Relaxed structures from a DFT study of the bcc Mo(110) / 3.6 B atoms per nm² / bcc Mo(110) junction

They can include metastable forms and reference structures, such as a clean host or a free molecule. Learned potentials proposed many of the starting structures, and made any amorphous part.

The stack (B2Mo79), relaxed in r2SCAN under constraints:
81
Lattice="7.7178 0 0 2.5726 7.2764 0 0 0 34" pbc="T T F"
Mo 3.859 0 6.5
Mo 1.286 0.91 6.5
Mo 6.431 1.819 6.5
Mo 3.859 2.729 6.5
Mo 1.286 3.638 6.5
Mo 6.431 4.548 6.5
Mo 3.859 5.457 6.5
Mo 9.004 6.367 6.5
Mo 0 0 8.728
Mo 5.145 0.91 8.728
Mo 2.573 1.819 8.728
Mo 7.718 2.729 8.728
Mo 5.145 3.638 8.728
Mo 2.573 4.548 8.728
Mo 7.718 5.457 8.728
Mo 5.145 6.367 8.728
Mo 3.86 0.002 10.943
Mo 8.996 3.639 10.934
Mo 6.429 4.528 10.943
Mo 1.285 0.909 10.96
Mo 6.427 1.813 10.972
Mo 3.856 2.729 10.961
Mo 3.85 5.462 10.956
Mo 9.006 6.376 10.952
Mo 2.553 1.892 13.131
Mo 7.748 5.394 13.101
Mo 5.195 6.334 13.146
Mo 5.095 0.888 13.245
Mo 7.701 2.721 13.215
Mo 5.124 3.651 13.192
Mo 2.571 4.563 13.182
Mo 0.031 0.027 13.258
B 6.856 6.704 14.736
B 0.365 0.45 15.429
Mo 2.542 0.509 15.449
Mo 6.343 1.836 15.443
Mo 3.845 2.826 15.439
Mo 8.947 3.576 15.433
Mo 6.378 4.645 15.432
Mo 3.743 5.468 15.443
Mo 8.896 6.277 15.423
Mo 7.692 0.038 17.602
Mo 5.075 0.915 17.622
Mo 7.677 2.752 17.638
Mo 2.549 1.889 17.734
Mo 5.1 3.671 17.668
Mo 2.519 4.575 17.67
Mo 7.667 5.481 17.685
Mo 5.112 6.363 17.74
Mo 3.823 0.027 19.905
Mo 1.241 0.945 19.895
Mo 6.38 1.831 19.865
Mo 3.812 2.757 19.89
Mo 8.945 3.677 19.897
Mo 6.4 4.558 19.895
Mo 3.815 5.49 19.888
Mo 8.966 6.398 19.888
Mo 7.673 0.031 22.112
Mo 5.105 0.94 22.114
Mo 2.528 1.848 22.124
Mo 7.678 2.757 22.125
Mo 5.103 3.668 22.113
Mo 2.532 4.574 22.12
Mo 7.675 5.488 22.125
Mo 5.108 6.399 22.122
Mo 3.814 0.03 24.348
Mo 1.242 0.939 24.348
Mo 6.387 1.849 24.348
Mo 3.814 2.758 24.348
Mo 8.959 3.668 24.348
Mo 6.387 4.578 24.348
Mo 3.814 5.487 24.348
Mo 8.959 6.397 24.348
Mo 7.673 0.03 26.576
Mo 5.101 0.939 26.576
Mo 2.528 1.849 26.576
Mo 7.673 2.758 26.576
Mo 5.101 3.668 26.576
Mo 2.528 4.578 26.576
Mo 7.673 5.487 26.576
Mo 5.101 6.397 26.576

The stack (B2Mo80), relaxed in r2SCAN under constraints:
82
Lattice="7.7178 0 0 2.5726 7.2764 0 0 0 34" pbc="T T F"
Mo 3.859 0 6.5
Mo 1.286 0.91 6.5
Mo 6.431 1.819 6.5
Mo 3.859 2.729 6.5
Mo 1.286 3.638 6.5
Mo 6.431 4.548 6.5
Mo 3.859 5.457 6.5
Mo 9.004 6.367 6.5
Mo 0 0 8.728
Mo 5.145 0.91 8.728
Mo 2.573 1.819 8.728
Mo 7.718 2.729 8.728
Mo 5.145 3.638 8.728
Mo 2.573 4.548 8.728
Mo 7.718 5.457 8.728
Mo 5.145 6.367 8.728
Mo 3.857 0.002 10.956
Mo 1.286 0.913 10.955
Mo 6.439 1.814 10.954
Mo 3.851 2.73 10.956
Mo 1.294 3.637 10.956
Mo 6.424 4.553 10.954
Mo 3.859 5.454 10.955
Mo 9.006 6.366 10.956
Mo 5.132 0.901 13.185
Mo 2.57 1.815 13.222
Mo 7.752 2.752 13.155
Mo 5.111 3.616 13.156
Mo 2.575 4.552 13.222
Mo 7.731 5.466 13.185
Mo 5.119 6.405 13.174
Mo 2.599 7.239 13.174
Mo 6.638 1.641 15.237
Mo 6.225 4.727 15.237
Mo 3.895 0.05 15.492
Mo 1.361 0.885 15.509
Mo 3.865 2.757 15.51
Mo 1.28 3.61 15.509
Mo 3.785 5.482 15.509
Mo 8.968 6.317 15.492
B 5.749 2.7 16.662
B 7.115 3.665 16.659
Mo 5.176 0.91 17.814
Mo 2.627 1.835 17.831
Mo 2.517 4.531 17.831
Mo 7.686 5.456 17.814
Mo 5.151 6.449 17.815
Mo 2.566 7.194 17.815
Mo 7.821 2.472 18.081
Mo 5.04 3.894 18.082
Mo 3.853 0 20.099
Mo 1.313 0.873 20.148
Mo 3.845 2.719 20.138
Mo 1.299 3.647 20.138
Mo 3.831 5.493 20.148
Mo 9.009 6.366 20.099
Mo 6.399 1.796 20.162
Mo 6.463 4.57 20.162
Mo 7.713 0.003 22.364
Mo 5.144 0.902 22.365
Mo 2.573 1.816 22.366
Mo 7.721 2.72 22.365
Mo 5.141 3.646 22.365
Mo 2.571 4.55 22.366
Mo 7.718 5.464 22.365
Mo 5.148 6.363 22.364
Mo 3.858 0 24.592
Mo 1.286 0.909 24.592
Mo 6.431 1.819 24.592
Mo 3.858 2.728 24.592
Mo 1.286 3.638 24.592
Mo 6.431 4.548 24.592
Mo 3.858 5.457 24.592
Mo 9.004 6.367 24.592
Mo -0.001 0 26.82
Mo 5.145 0.909 26.82
Mo 2.572 1.819 26.82
Mo 7.717 2.728 26.82
Mo 5.145 3.638 26.82
Mo 2.572 4.548 26.82
Mo 7.717 5.457 26.82
Mo 5.145 6.367 26.82

One of the parted halves (B2Mo47), relaxed in r2SCAN with the first 16 atoms held:
49
Lattice="7.7178 0 0 2.5726 7.2764 0 0 0 34" pbc="T T F"
Mo 3.859 0 6.5
Mo 1.286 0.91 6.5
Mo 6.431 1.819 6.5
Mo 3.859 2.729 6.5
Mo 1.286 3.638 6.5
Mo 6.431 4.548 6.5
Mo 3.859 5.457 6.5
Mo 9.004 6.367 6.5
Mo 0 0 8.728
Mo 5.145 0.91 8.728
Mo 2.573 1.819 8.728
Mo 7.718 2.729 8.728
Mo 5.145 3.638 8.728
Mo 2.573 4.548 8.728
Mo 7.718 5.457 8.728
Mo 5.145 6.367 8.728
Mo 3.859 0.001 10.95
Mo 1.286 0.908 10.962
Mo 6.429 1.817 10.951
Mo 3.858 2.73 10.957
Mo 1.285 3.635 10.95
Mo 6.43 4.548 10.962
Mo 3.857 5.456 10.959
Mo 9.004 6.365 10.957
Mo 0.008 0 13.192
Mo 5.149 0.913 13.194
Mo 2.57 1.817 13.18
Mo 7.718 2.724 13.184
Mo 5.152 3.64 13.189
Mo 2.573 4.546 13.185
Mo 7.713 5.459 13.17
Mo 5.14 6.36 13.193
Mo 3.869 0.022 15.408
Mo 6.467 1.827 15.441
Mo 3.869 2.735 15.426
Mo 9 3.633 15.391
Mo 6.428 4.571 15.437
Mo 9.003 6.364 15.416
Mo 1.315 0.896 15.458
Mo 3.846 5.426 15.465
B 2.077 4.817 17.189
Mo 2.616 1.914 17.509
Mo 7.762 2.762 17.53
Mo 5.242 3.626 17.55
Mo 7.698 5.535 17.532
Mo 2.584 7.181 17.521
Mo 5.193 0.958 17.555
Mo 5.258 6.482 17.612
B 3.58 5.085 17.856

One of the parted halves (B2Mo39), relaxed in r2SCAN with the first 16 atoms held:
41
Lattice="7.7178 0 0 2.5726 7.2764 0 0 0 34" pbc="T T F"
Mo 1.066 0.793 24.302
Mo 6.211 1.703 24.302
Mo 3.639 2.612 24.302
Mo 8.784 3.522 24.302
Mo 6.211 4.431 24.302
Mo 3.639 5.341 24.302
Mo 8.784 6.25 24.302
Mo 6.211 7.16 24.302
Mo 4.925 0.793 26.53
Mo 2.352 1.703 26.53
Mo 7.498 2.612 26.53
Mo 4.925 3.522 26.53
Mo 2.352 4.431 26.53
Mo 7.498 5.341 26.53
Mo 4.925 6.25 26.53
Mo 10.07 7.16 26.53
B 3.362 4.972 17.407
Mo 5.038 6.368 17.643
Mo 4.972 0.843 17.705
Mo 7.543 2.646 17.734
Mo 5.025 3.506 17.713
Mo 7.482 5.423 17.73
Mo 10.082 7.069 17.744
Mo 2.402 1.787 17.753
B 1.863 4.703 18.077
Mo 1.095 0.777 19.804
Mo 6.249 1.711 19.823
Mo 3.651 2.616 19.837
Mo 6.206 4.456 19.824
Mo 3.621 5.303 19.796
Mo 8.779 6.25 19.844
Mo 8.779 3.515 19.871
Mo 6.217 7.178 19.854
Mo 4.931 0.798 22.068
Mo 2.354 1.704 22.082
Mo 7.5 2.61 22.078
Mo 4.935 3.523 22.073
Mo 2.356 4.434 22.078
Mo 7.497 5.346 22.09
Mo 4.923 6.247 22.069
Mo 10.082 7.16 22.07

One of the parted halves (B2Mo39), relaxed in r2SCAN with the first 16 atoms held:
41
Lattice="7.7178 0 0 2.5726 7.2764 0 0 0 34" pbc="T T F"
Mo 3.859 0 6.5
Mo 1.286 0.91 6.5
Mo 6.431 1.819 6.5
Mo 3.859 2.729 6.5
Mo 1.286 3.638 6.5
Mo 6.431 4.548 6.5
Mo 3.859 5.457 6.5
Mo 9.004 6.367 6.5
Mo 0 0 8.728
Mo 5.145 0.91 8.728
Mo 2.573 1.819 8.728
Mo 7.718 2.729 8.728
Mo 5.145 3.638 8.728
Mo 2.573 4.548 8.728
Mo 7.718 5.457 8.728
Mo 5.145 6.367 8.728
Mo 3.855 0.007 10.928
Mo 3.864 2.726 10.937
Mo 6.428 4.542 10.944
Mo 9.009 6.374 10.949
Mo 1.274 0.905 10.966
Mo 6.448 1.823 10.979
Mo 8.994 3.641 10.955
Mo 3.86 5.461 10.953
Mo 2.587 1.816 13.13
Mo 7.678 5.487 13.101
Mo 5.138 0.922 13.183
Mo 5.166 3.655 13.212
Mo 2.566 4.514 13.154
Mo 5.128 6.368 13.193
Mo 7.736 2.721 13.292
Mo 10.277 7.255 13.283
B 1.666 3.186 14.871
Mo 3.912 0.013 15.271
Mo 6.262 1.616 15.302
Mo 3.806 2.858 15.318
Mo 8.847 5.332 15.329
Mo 1.53 1.014 15.358
Mo 6.323 4.555 15.383
Mo 3.995 5.494 15.361
B 10.063 7.054 15.688

One of the parted halves (B2Mo47), relaxed in r2SCAN with the first 16 atoms held:
49
Lattice="7.7178 0 0 2.5726 7.2764 0 0 0 34" pbc="T T F"
Mo 3.859 0 6.5
Mo 1.286 0.91 6.5
Mo 6.431 1.819 6.5
Mo 3.859 2.729 6.5
Mo 1.286 3.638 6.5
Mo 6.431 4.548 6.5
Mo 3.859 5.457 6.5
Mo 9.004 6.367 6.5
Mo 0 0 8.728
Mo 5.145 0.91 8.728
Mo 2.573 1.819 8.728
Mo 7.718 2.729 8.728
Mo 5.145 3.638 8.728
Mo 2.573 4.548 8.728
Mo 7.718 5.457 8.728
Mo 5.145 6.367 8.728
Mo 9 3.637 10.95
Mo 6.432 7.275 10.949
Mo 1.287 0.909 10.963
Mo 6.428 1.817 10.951
Mo 3.859 2.73 10.957
Mo 6.431 4.548 10.962
Mo 3.856 5.455 10.959
Mo 9.005 6.366 10.957
Mo 0.003 0.005 13.19
Mo 5.15 0.911 13.194
Mo 2.573 1.813 13.169
Mo 7.714 2.73 13.185
Mo 5.148 3.646 13.191
Mo 2.573 4.548 13.185
Mo 7.714 5.454 13.179
Mo 5.138 6.363 13.193
Mo 3.881 0.003 15.408
Mo 1.309 0.898 15.438
Mo 6.452 1.851 15.441
Mo 3.856 2.728 15.415
Mo 1.284 3.631 15.39
Mo 9.015 6.373 15.427
Mo 6.429 4.579 15.459
Mo 3.825 5.455 15.466
B 2.665 3.995 17.185
Mo 7.739 0.088 17.545
Mo 2.641 1.778 17.538
Mo 7.766 2.754 17.53
Mo 5.061 3.68 17.521
Mo 7.815 5.465 17.507
Mo 5.204 0.942 17.557
Mo 5.291 6.444 17.614
B 3.426 5.314 17.859

One of the parted halves (Mo32), relaxed in r2SCAN with the first 16 atoms held:
32
Lattice="7.7178 0 0 2.5726 7.2764 0 0 0 34" pbc="T T F"
Mo 1.066 0.793 24.302
Mo 6.211 1.703 24.302
Mo 3.639 2.612 24.302
Mo 8.784 3.522 24.302
Mo 6.211 4.431 24.302
Mo 3.639 5.341 24.302
Mo 8.784 6.25 24.302
Mo 6.211 7.16 24.302
Mo 4.925 0.793 26.53
Mo 2.352 1.703 26.53
Mo 7.498 2.612 26.53
Mo 4.925 3.522 26.53
Mo 2.352 4.431 26.53
Mo 7.498 5.341 26.53
Mo 4.925 6.25 26.53
Mo 10.07 7.16 26.53
Mo 1.065 0.793 19.938
Mo 6.212 1.703 19.938
Mo 3.638 2.612 19.939
Mo 8.784 3.522 19.938
Mo 6.21 4.431 19.938
Mo 3.639 5.341 19.938
Mo 8.783 6.25 19.939
Mo 6.212 7.16 19.938
Mo 4.926 0.793 22.07
Mo 2.352 1.702 22.07
Mo 7.498 2.613 22.07
Mo 4.924 3.521 22.07
Mo 2.353 4.432 22.07
Mo 7.497 5.341 22.07
Mo 4.925 6.251 22.07
Mo 10.07 7.16 22.07

One of the parted halves (B2Mo39), relaxed in r2SCAN with the first 16 atoms held:
41
Lattice="7.7178 0 0 2.5726 7.2764 0 0 0 34" pbc="T T F"
Mo 3.859 0 6.5
Mo 1.286 0.91 6.5
Mo 6.431 1.819 6.5
Mo 3.859 2.729 6.5
Mo 1.286 3.638 6.5
Mo 6.431 4.548 6.5
Mo 3.859 5.457 6.5
Mo 9.004 6.367 6.5
Mo 0 0 8.728
Mo 5.145 0.91 8.728
Mo 2.573 1.819 8.728
Mo 7.718 2.729 8.728
Mo 5.145 3.638 8.728
Mo 2.573 4.548 8.728
Mo 7.718 5.457 8.728
Mo 5.145 6.367 8.728
Mo 3.858 0.006 10.94
Mo 1.288 3.64 10.948
Mo 1.284 0.907 10.961
Mo 6.443 1.82 10.96
Mo 3.865 2.734 10.962
Mo 6.434 4.546 10.952
Mo 3.869 5.459 10.956
Mo 9.008 6.37 10.952
Mo 5.14 0.911 13.185
Mo 2.579 1.838 13.176
Mo 7.747 2.714 13.225
Mo 5.183 3.648 13.207
Mo 2.584 4.552 13.193
Mo 7.713 5.452 13.158
Mo 5.141 6.393 13.206
Mo 10.273 7.24 13.234
B 8.513 6.64 14.952
Mo 3.843 0.084 15.3
Mo 6.442 1.73 15.286
Mo 3.906 2.78 15.324
Mo 1.336 3.725 15.277
Mo 6.477 4.583 15.295
Mo 3.96 5.443 15.316
Mo 1.398 1.028 15.386
B 10.013 6.907 15.621

One of the parted halves (Mo40), relaxed in r2SCAN with the first 16 atoms held:
40
Lattice="7.7178 0 0 2.5726 7.2764 0 0 0 34" pbc="T T F"
Mo 1.066 0.793 24.302
Mo 6.211 1.703 24.302
Mo 3.639 2.612 24.302
Mo 8.784 3.522 24.302
Mo 6.211 4.431 24.302
Mo 3.639 5.341 24.302
Mo 8.784 6.25 24.302
Mo 6.211 7.16 24.302
Mo 4.925 0.793 26.53
Mo 2.352 1.703 26.53
Mo 7.498 2.612 26.53
Mo 4.925 3.522 26.53
Mo 2.352 4.431 26.53
Mo 7.498 5.341 26.53
Mo 4.925 6.25 26.53
Mo 10.07 7.16 26.53
Mo 4.924 0.792 17.715
Mo 2.351 1.702 17.714
Mo 7.497 2.611 17.715
Mo 4.924 3.521 17.715
Mo 2.352 4.431 17.715
Mo 7.497 5.341 17.715
Mo 4.924 6.25 17.714
Mo 10.07 7.16 17.715
Mo 1.065 0.793 19.831
Mo 6.211 1.702 19.831
Mo 3.638 2.612 19.831
Mo 8.784 3.522 19.831
Mo 6.21 4.431 19.831
Mo 3.639 5.341 19.831
Mo 8.783 6.25 19.831
Mo 6.211 7.16 19.831
Mo 4.925 0.793 22.072
Mo 2.352 1.702 22.072
Mo 7.498 2.612 22.072
Mo 4.924 3.521 22.072
Mo 2.353 4.431 22.073
Mo 7.497 5.34 22.072
Mo 4.925 6.25 22.072
Mo 10.07 7.159 22.072

One of the parted halves (B2Mo39), relaxed in r2SCAN with the first 16 atoms held:
41
Lattice="7.7178 0 0 2.5726 7.2764 0 0 0 34" pbc="T T F"
Mo 1.066 0.793 24.302
Mo 6.211 1.703 24.302
Mo 3.639 2.612 24.302
Mo 8.784 3.522 24.302
Mo 6.211 4.431 24.302
Mo 3.639 5.341 24.302
Mo 8.784 6.25 24.302
Mo 6.211 7.16 24.302
Mo 4.925 0.793 26.53
Mo 2.352 1.703 26.53
Mo 7.498 2.612 26.53
Mo 4.925 3.522 26.53
Mo 2.352 4.431 26.53
Mo 7.498 5.341 26.53
Mo 4.925 6.25 26.53
Mo 10.07 7.16 26.53
B 3.2 5.203 17.411
Mo 5.072 6.325 17.643
Mo 4.986 0.825 17.704
Mo 2.426 1.661 17.723
Mo 7.549 2.641 17.734
Mo 4.841 3.563 17.743
Mo 10.093 7.262 17.715
Mo 7.599 5.359 17.757
B 2.441 3.88 18.077
Mo 1.088 0.782 19.823
Mo 6.232 1.737 19.823
Mo 3.637 2.61 19.844
Mo 6.207 4.464 19.803
Mo 3.599 5.337 19.797
Mo 8.793 6.26 19.836
Mo 8.779 3.516 19.874
Mo 6.229 7.162 19.852
Mo 4.932 0.797 22.066
Mo 2.357 1.699 22.091
Mo 7.497 2.615 22.077
Mo 4.929 3.532 22.071
Mo 2.357 4.435 22.078
Mo 7.498 5.341 22.082
Mo 4.922 6.25 22.069
Mo 10.075 7.169 22.073
